Relaxed structures: Pbcn Mo2C(010) on Pnma NiGe(001)

3 cells of Mo2C(010) on 4 of NiGe(001), with [001] along [100]; the film is strained by +2.1% and −3.2% in the plane and +1.0% along its normal. The learned potential PET-MAD placed the film on the substrate, for up to three pairs of terminations. DFT then relaxed up to 6 Å on each side of the interface, with the rest of the substrate held and the rest of the film rigid, and the same atoms of each slab alone.

The strained slab of Pbcn Mo2C(010) alone (24 C and 48 Mo atoms), relaxed in r2SCAN+rVV10:
72
Lattice="0 5.3152 0 -13.7029 0 0 0 0 24" pbc="T T F"
C -13.555 5.292 6.619
C -8.987 5.292 6.619
C -4.42 5.292 6.619
Mo -12.327 1.562 6.915
Mo -7.759 1.562 6.915
Mo -3.192 1.562 6.915
Mo -10.216 3.707 6.915
Mo -5.648 3.707 6.915
Mo -1.08 3.707 6.915
Mo -10.215 0.894 8.134
Mo -5.648 0.894 8.134
Mo -1.08 0.894 8.134
C -13.555 2.635 8.112
C -8.988 2.635 8.112
C -4.42 2.635 8.112
Mo -12.327 4.376 8.134
Mo -7.76 4.376 8.134
Mo -3.192 4.376 8.134
C -11.271 5.292 9.716
C -6.704 5.293 9.715
C -2.136 5.293 9.716
Mo -12.472 1.773 9.753
Mo -7.905 1.773 9.753
Mo -3.337 1.773 9.753
Mo -10.07 3.497 9.753
Mo -5.503 3.497 9.753
Mo -0.935 3.497 9.753
Mo -10.105 0.878 11.215
Mo -5.537 0.878 11.215
Mo -0.97 0.878 11.215
C -11.271 2.635 11.222
C -6.704 2.635 11.222
C -2.136 2.635 11.222
Mo -12.438 4.392 11.215
Mo -7.87 4.392 11.215
Mo -3.302 4.392 11.215
Mo -12.387 1.726 12.781
Mo -7.82 1.726 12.781
Mo -3.252 1.726 12.781
Mo -10.155 3.544 12.781
Mo -5.587 3.544 12.781
Mo -1.02 3.544 12.781
C -13.556 5.293 12.769
C -8.988 5.293 12.769
C -4.42 5.293 12.769
Mo -10.158 0.857 14.254
Mo -5.59 0.857 14.254
Mo -1.023 0.857 14.254
C -13.555 2.634 14.251
C -8.988 2.634 14.251
C -4.42 2.634 14.251
Mo -12.386 4.409 14.254
Mo -7.818 4.409 14.254
Mo -3.25 4.409 14.254
Mo -12.498 1.717 15.839
Mo -7.931 1.717 15.839
Mo -3.363 1.717 15.839
Mo -10.049 3.55 15.838
Mo -5.482 3.55 15.838
Mo -0.914 3.55 15.838
C -11.274 5.29 15.867
C -6.707 5.29 15.867
C -2.139 5.29 15.867
Mo -10.066 1.054 17.08
Mo -5.498 1.054 17.08
Mo -0.93 1.054 17.08
Mo -12.483 4.208 17.079
Mo -7.915 4.208 17.079
Mo -3.348 4.208 17.079
C -11.268 2.634 17.408
C -6.7 2.634 17.408
C -2.133 2.634 17.408

The interface (24 C, 32 Ge, 48 Mo and 32 Ni atoms), relaxed in r2SCAN+rVV10:
136
Lattice="0 5.3152 0 -13.7029 0 0 0 0 35.84" pbc="T T F"
Ge -12.842 1.619 6.635
Ge -9.416 1.619 6.635
Ge -5.99 1.619 6.635
Ge -2.564 1.619 6.635
Ni -11.131 0.124 7.185
Ni -7.705 0.124 7.185
Ni -4.279 0.124 7.185
Ni -0.854 0.124 7.185
Ni -11.131 2.711 7.764
Ni -7.705 2.711 7.764
Ni -4.279 2.711 7.764
Ni -0.854 2.711 7.764
Ge -12.843 4.287 8.287
Ge -9.418 4.287 8.287
Ge -5.992 4.287 8.287
Ge -2.566 4.287 8.287
Ge -11.13 1.052 9.393
Ge -7.705 1.052 9.393
Ge -4.279 1.052 9.393
Ge -0.853 1.052 9.393
Ni -12.845 2.647 9.963
Ni -9.419 2.647 9.963
Ni -5.994 2.647 9.963
Ni -2.568 2.647 9.963
Ni -12.844 5.281 10.612
Ni -9.418 5.281 10.612
Ni -5.992 5.281 10.612
Ni -2.566 5.281 10.612
Ge -11.133 3.677 11.245
Ge -7.707 3.677 11.245
Ge -4.281 3.677 11.245
Ge -0.856 3.677 11.245
Ge -12.913 1.625 12.245
Ge -9.466 1.647 12.231
Ge -5.906 1.651 12.219
Ge -2.54 1.633 12.252
Ni -7.635 0.063 12.779
Ni -11.209 0.041 12.864
Ni -4.21 0.012 12.913
Ni -0.897 5.304 12.953
Ni -7.678 2.737 13.402
Ni -11.226 2.666 13.494
Ni -4.215 2.665 13.576
Ni -0.869 2.652 13.593
Ge -9.412 4.356 13.958
Ge -5.93 4.255 14.127
Ge -12.885 4.283 14.218
Ge -2.562 4.268 14.315
Ge -7.55 1.07 14.918
Ge -11.133 0.906 15.204
Ge -4.299 0.93 15.238
Ni -9.497 2.465 15.261
Ge -0.883 1.184 15.44
Ni -5.755 2.61 15.831
Ni -12.64 2.645 15.931
Ni -2.922 2.687 16.048
Ni -6.268 0.007 16.424
Ge -7.855 3.348 16.406
Ni -8.968 0.188 16.48
Ni -12.837 5.273 16.514
Ni -2.589 0.014 16.611
Ge -10.659 3.904 16.6
Ge -0.802 3.687 16.875
Ge -4.616 4.069 17.278
C -8.136 0.178 18.309
C -12.701 0.04 18.473
C -3.381 0.079 18.455
Mo -4.585 1.71 18.46
Mo -0.045 1.749 18.524
Mo -9.153 1.901 18.47
Mo -6.973 3.759 18.625
Mo -11.819 3.533 18.654
Mo -2.485 3.551 18.684
C -10.384 2.725 19.939
Mo -7.007 1.005 19.996
C -5.786 2.68 19.966
Mo -9.242 4.51 20.013
Mo -2.418 0.943 20.115
Mo -11.571 0.96 20.063
C -1.234 2.658 20.052
Mo -4.657 4.462 20.076
Mo -0.132 4.454 20.113
C -10.377 0.068 21.532
C -5.846 0.075 21.522
Mo -9.227 1.826 21.484
Mo -4.658 1.803 21.493
Mo -0.067 1.779 21.527
Mo -11.543 3.626 21.526
Mo -7.008 3.639 21.491
C -1.255 0.047 21.599
Mo -2.432 3.612 21.56
Mo -11.5 0.968 23.08
Mo -6.947 0.984 23.068
Mo -2.382 0.976 23.089
C -12.662 2.712 23.085
C -8.109 2.722 23.066
C -3.567 2.714 23.087
Mo -9.255 4.478 23.058
Mo -4.716 4.472 23.078
Mo -0.129 4.452 23.103
C -12.675 0.061 24.579
C -8.107 0.061 24.579
C -3.539 0.061 24.579
Mo -9.271 1.809 24.569
Mo -4.703 1.809 24.569
Mo -0.135 1.809 24.569
Mo -11.511 3.628 24.569
Mo -6.943 3.628 24.569
Mo -2.375 3.628 24.569
Mo -11.552 0.974 26.122
Mo -6.984 0.974 26.122
Mo -2.417 0.974 26.122
C -10.391 2.717 26.101
C -5.824 2.717 26.101
C -1.256 2.717 26.101
Mo -9.233 4.462 26.12
Mo -4.666 4.462 26.12
Mo -0.098 4.462 26.12
C -10.392 0.059 27.65
C -5.824 0.059 27.65
C -1.257 0.059 27.65
Mo -9.223 1.8 27.601
Mo -4.655 1.8 27.601
Mo -0.087 1.8 27.601
Mo -11.557 3.629 27.606
Mo -6.99 3.629 27.606
Mo -2.422 3.629 27.606
Mo -11.727 0.976 28.986
Mo -7.159 0.976 28.986
Mo -2.592 0.976 28.986
Mo -13.633 4.453 28.986
Mo -9.065 4.453 28.986
Mo -4.498 4.453 28.986
C -12.678 2.717 29.229
C -8.11 2.717 29.229
C -3.542 2.717 29.229

The strained slab of Pbcn Mo2C(010) alone (24 C and 48 Mo atoms), relaxed in r2SCAN+rVV10:
72
Lattice="0 5.3152 0 -13.7029 0 0 0 0 24" pbc="T T F"
C -12.657 0.1 6.59
C -8.089 0.1 6.59
C -3.521 0.1 6.59
Mo -13.557 1.872 6.773
Mo -8.99 1.872 6.773
Mo -4.422 1.872 6.773
Mo -11.756 3.643 6.773
Mo -7.189 3.643 6.773
Mo -2.621 3.643 6.773
C -10.373 2.757 8.107
C -5.805 2.757 8.107
C -1.238 2.757 8.107
Mo -11.568 1.034 8.263
Mo -7 1.034 8.263
Mo -2.433 1.034 8.263
Mo -9.178 4.48 8.263
Mo -4.61 4.48 8.263
Mo -0.043 4.48 8.263
C -10.373 0.099 9.714
C -5.805 0.099 9.714
C -1.238 0.099 9.714
Mo -9.196 1.847 9.672
Mo -4.628 1.847 9.672
Mo -0.061 1.847 9.672
Mo -11.55 3.667 9.673
Mo -6.982 3.667 9.673
Mo -2.415 3.667 9.673
C -12.656 2.757 11.245
C -8.089 2.757 11.245
C -3.521 2.757 11.245
Mo -11.491 1.012 11.256
Mo -6.923 1.012 11.256
Mo -2.355 1.012 11.256
Mo -9.255 4.502 11.256
Mo -4.688 4.502 11.256
Mo -0.12 4.502 11.256
Mo -9.253 1.847 12.741
Mo -4.685 1.847 12.741
Mo -0.118 1.847 12.741
Mo -11.493 3.667 12.742
Mo -6.925 3.667 12.742
Mo -2.358 3.667 12.742
C -12.657 0.1 12.751
C -8.089 0.1 12.751
C -3.522 0.1 12.751
Mo -11.534 1.012 14.294
Mo -6.966 1.012 14.294
Mo -2.399 1.012 14.294
C -10.374 2.756 14.274
C -5.806 2.756 14.274
C -1.238 2.756 14.274
Mo -9.216 4.501 14.292
Mo -4.648 4.501 14.292
Mo -0.08 4.501 14.292
C -10.374 0.097 15.823
C -5.807 0.097 15.823
C -1.239 0.097 15.823
Mo -9.205 1.838 15.773
Mo -4.637 1.838 15.773
Mo -0.07 1.838 15.773
Mo -11.54 3.667 15.778
Mo -6.972 3.667 15.778
Mo -2.404 3.667 15.778
Mo -11.709 1.015 17.158
Mo -7.142 1.015 17.158
Mo -2.574 1.015 17.158
Mo -13.615 4.492 17.159
Mo -9.047 4.492 17.159
Mo -4.48 4.492 17.159
C -12.66 2.756 17.401
C -8.092 2.756 17.401
C -3.524 2.756 17.401
